Relaxed structures: Rb2AgSb

In Rb2AgSb, a fraction x of the Rb atoms was replaced by K. Every composition used one cell of 8 atoms with 4 of these sites, and the atoms and the lattice relaxed.

Rb2AgSb (Cmcm), relaxed in r2SCAN (our DFT code):
{"group": "Cmcm", "cell": {"a": 11.009, "b": 8.454, "c": 6.544}, "sites": [["Ag", "4a", 0, 0, 0], ["Rb", "8g", 0.1692, 0.349, 0.25], ["Sb", "4c", 0, 0.2542, 0.75]]}

Rb2AgSb (Cmcm), relaxed in rev-vdW-DF2 (VASP):
{"group": "Cmcm", "cell": {"a": 10.906, "b": 8.372, "c": 6.511}, "sites": [["Ag", "4a", 0, 0, 0], ["Rb", "8g", 0.171, 0.3484, 0.25], ["Sb", "4c", 0, 0.2589, 0.75]]}

Rb2AgSb (Cmcm), relaxed in vdW-DF-cx (SIESTA):
{"group": "Cmcm", "cell": {"a": 10.874, "b": 8.412, "c": 6.416}, "sites": [["Ag", "4a", 0, 0, 0], ["Rb", "8g", 0.1724, 0.3492, 0.25], ["Sb", "4c", 0, 0.2628, 0.75]]}

RbKAgSb (Ama2), relaxed in PBEsol (our DFT code):
{"group": "Ama2", "cell": {"a": 6.321, "b": 8.273, "c": 10.675}, "sites": [["Ag", "4a", 0, 0, 0.9966], ["K", "4b", 0.25, 0.1507, 0.3298], ["Rb", "4b", 0.25, 0.1507, 0.6718], ["Sb", "4b", 0.25, 0.2609, 0.0017]]}

RbKAgSb (Ama2), relaxed in rev-vdW-DF2 (VASP):
{"group": "Ama2", "cell": {"a": 6.394, "b": 8.316, "c": 10.679}, "sites": [["Ag", "4a", 0, 0, 0.9965], ["K", "4b", 0.25, 0.1508, 0.3292], ["Rb", "4b", 0.25, 0.1511, 0.6725], ["Sb", "4b", 0.25, 0.2633, 0.0019]]}

RbKAgSb (Ama2), relaxed in vdW-DF-cx (SIESTA):
{"group": "Ama2", "cell": {"a": 6.308, "b": 8.358, "c": 10.647}, "sites": [["Ag", "4a", 0, 0, 0.997], ["K", "4b", 0.25, 0.1496, 0.3276], ["Rb", "4b", 0.25, 0.15, 0.6737], ["Sb", "4b", 0.25, 0.2668, 0.0018]]}

K2AgSb (Cmcm), relaxed in rev-vdW-DF2 (VASP):
{"group": "Cmcm", "cell": {"a": 10.419, "b": 8.253, "c": 6.261}, "sites": [["Ag", "4a", 0, 0, 0], ["K", "8g", 0.173, 0.3504, 0.25], ["Sb", "4c", 0, 0.2685, 0.75]]}

K2AgSb (Cmcm), relaxed in vdW-DF-cx (SIESTA):
{"group": "Cmcm", "cell": {"a": 10.387, "b": 8.285, "c": 6.198}, "sites": [["Ag", "4a", 0, 0, 0], ["K", "8g", 0.174, 0.3511, 0.25], ["Sb", "4c", 0, 0.2715, 0.75]]}
